Relaxed structures: Fm-3m SrF2(111) on Fm-3m MgO(100)

3 cells of SrF2(111) on 5 of MgO(100), with [10-1] along [001]; the film is strained by +2.5% and −1.4% in the plane and −0.4% along its normal. The learned potential PET-MAD placed the film on the substrate, for up to three pairs of terminations. DFT then relaxed up to 6 Å on each side of the interface, with the rest of the substrate held and the rest of the film rigid, and the same atoms of each slab alone.

The interface (36 F, 45 Mg, 45 O and 18 Sr atoms), relaxed in r2SCAN+rVV10:
144
Lattice="2.9591 2.9591 0 -8.8772 5.9181 0 0 0 50.4" pbc="T T F"
O -1.482 1.479 6.517
O 1.477 1.479 6.517
Mg -2.962 2.959 6.533
Mg -0.003 2.959 6.533
Mg 2.956 2.959 6.533
O -4.441 4.438 6.517
O -1.482 4.438 6.517
Mg -5.921 5.918 6.533
Mg -2.962 5.918 6.533
O -4.441 7.397 6.517
Mg -1.482 1.479 8.622
Mg 1.477 1.479 8.622
O -2.962 2.958 8.64
O -0.003 2.958 8.64
O 2.956 2.958 8.64
Mg -4.441 4.439 8.622
Mg -1.482 4.439 8.622
O -5.921 5.918 8.64
O -2.962 5.918 8.64
Mg -4.441 7.397 8.622
O -1.481 1.479 10.734
O 1.478 1.479 10.734
Mg -2.961 2.959 10.716
Mg -0.002 2.959 10.716
Mg 2.957 2.959 10.716
O -4.44 4.438 10.734
O -1.481 4.438 10.734
Mg -5.92 5.918 10.716
Mg -2.961 5.918 10.716
O -4.44 7.397 10.734
O 0 0 12.816
Mg -1.479 1.479 12.816
Mg 1.48 1.48 12.816
O -2.959 2.959 12.816
O 0 2.959 12.816
Mg -4.439 4.439 12.816
Mg -1.479 4.439 12.816
O -5.918 5.918 12.816
O -2.959 5.918 12.816
Mg -4.439 7.398 12.816
Mg 0 0 14.909
O -1.479 1.479 14.909
O 1.48 1.48 14.909
Mg -2.959 2.959 14.909
Mg 0 2.959 14.909
O -4.439 4.439 14.909
O -1.479 4.439 14.909
Mg -5.918 5.918 14.909
Mg -2.959 5.918 14.909
O -4.439 7.398 14.909
O 0 0 17.001
Mg -1.479 1.479 17.001
Mg 1.48 1.48 17.001
O -2.959 2.959 17.001
O 0 2.959 17.001
Mg -4.439 4.439 17.001
Mg -1.479 4.439 17.001
O -5.918 5.918 17.001
O -2.959 5.918 17.001
Mg -4.439 7.398 17.001
O -1.485 1.485 19.079
Mg -2.975 2.975 19.102
Mg -0.004 2.963 19.078
O -4.441 4.441 19.127
O -1.491 4.45 19.106
Mg -5.907 5.907 19.119
Mg -2.964 5.923 19.125
O -7.389 7.389 19.086
O -4.427 7.387 19.118
Mg -5.904 8.863 19.086
Mg -1.485 1.486 21.136
O -0.006 2.965 21.127
O -5.908 8.868 21.146
O -2.976 2.976 21.213
Mg -1.494 4.453 21.206
Mg -7.38 7.38 21.16
Mg -4.456 4.456 21.299
O -5.912 5.912 21.252
O -2.952 5.911 21.294
Mg -4.416 7.375 21.274
Mg -0.028 0.029 23.15
O -1.469 1.47 23.191
Mg 0.02 2.939 23.154
O 1.435 1.524 23.263
Mg -2.922 2.922 23.267
O -1.408 4.367 23.384
O -4.483 7.441 23.408
O -4.424 4.424 23.511
Mg -2.927 5.887 23.525
Mg -5.984 5.984 23.48
F -2.561 5.519 25.608
F -6.298 6.297 25.561
F -1.454 1.451 25.983
Sr -0.805 3.762 26.48
Sr -4.732 4.731 26.463
Sr -5.691 8.646 26.497
F 0.935 2.021 27.295
F -3.12 3.118 27.289
F -4.072 7.03 27.341
F -0.804 3.761 28.935
F -4.746 4.745 28.973
F -5.731 8.688 28.965
Sr 0.857 2.1 29.779
Sr -3.095 3.093 29.788
Sr -4.077 7.033 29.798
F -1.437 1.435 30.611
F -2.424 5.381 30.611
F -6.369 6.367 30.611
F 0.842 2.115 32.28
F -3.103 3.101 32.28
F -4.09 7.047 32.28
Sr -1.448 1.446 33.106
Sr -2.434 5.391 33.106
Sr -6.379 6.378 33.106
F -0.78 3.737 33.932
F -4.725 4.723 33.932
F -5.711 8.669 33.932
F -1.459 1.457 35.601
F -2.446 5.403 35.601
F -6.391 6.389 35.601
Sr -0.79 3.748 36.427
Sr -4.735 4.734 36.427
Sr -5.722 8.679 36.427
F 0.864 2.093 37.253
F -3.081 3.079 37.253
F -4.067 7.025 37.253
F -0.802 3.759 38.922
F -4.747 4.745 38.922
F -5.734 8.691 38.922
Sr 0.851 2.104 39.75
Sr -3.094 3.09 39.75
Sr -4.08 7.035 39.75
F -1.436 1.437 40.581
F -2.422 5.383 40.581
F -6.368 6.369 40.581
F 0.836 2.126 42.221
F -3.11 3.112 42.221
F -4.096 7.058 42.221
Sr -1.456 1.457 43.05
Sr -2.442 5.403 43.05
Sr -6.388 6.389 43.05
F -0.792 3.759 43.854
F -4.738 4.745 43.854
F -5.724 8.691 43.854

The strained slab of Fm-3m SrF2(111) alone (36 F and 18 Sr atoms), relaxed in r2SCAN+rVV10:
54
Lattice="2.9591 2.9591 0 -8.8772 5.9181 0 0 0 32" pbc="T T F"
F -1.435 1.432 6.908
F -2.421 5.377 6.908
F -6.367 6.364 6.908
Sr -0.775 3.731 7.715
Sr -4.721 4.718 7.715
Sr -5.707 8.663 7.715
F 0.88 2.078 8.548
F -3.066 3.064 8.548
F -4.052 7.009 8.548
F -0.797 3.755 10.184
F -4.743 4.741 10.184
F -5.729 8.687 10.184
Sr 0.857 2.1 11.02
Sr -3.088 3.086 11.02
Sr -4.075 7.032 11.02
F -1.433 1.432 11.849
F -2.42 5.378 11.849
F -6.365 6.364 11.849
F 0.846 2.112 13.518
F -3.099 3.098 13.518
F -4.086 7.044 13.518
Sr -1.444 1.443 14.344
Sr -2.43 5.389 14.344
Sr -6.375 6.375 14.344
F -0.775 3.734 15.17
F -4.721 4.72 15.17
F -5.707 8.666 15.17
F -1.455 1.454 16.839
F -2.442 5.4 16.839
F -6.387 6.386 16.839
Sr -0.786 3.745 17.665
Sr -4.731 4.731 17.665
Sr -5.718 8.677 17.665
F 0.868 2.09 18.491
F -3.077 3.076 18.491
F -4.063 7.022 18.491
F -0.798 3.756 20.16
F -4.743 4.742 20.16
F -5.729 8.688 20.16
Sr 0.855 2.101 20.988
Sr -3.09 3.087 20.988
Sr -4.076 7.032 20.988
F -1.432 1.434 21.819
F -2.418 5.38 21.819
F -6.364 6.366 21.819
F 0.84 2.123 23.458
F -3.106 3.11 23.458
F -4.092 7.055 23.458
Sr -1.452 1.454 24.288
Sr -2.438 5.4 24.288
Sr -6.383 6.386 24.288
F -0.788 3.756 25.092
F -4.734 4.742 25.092
F -5.72 8.688 25.092
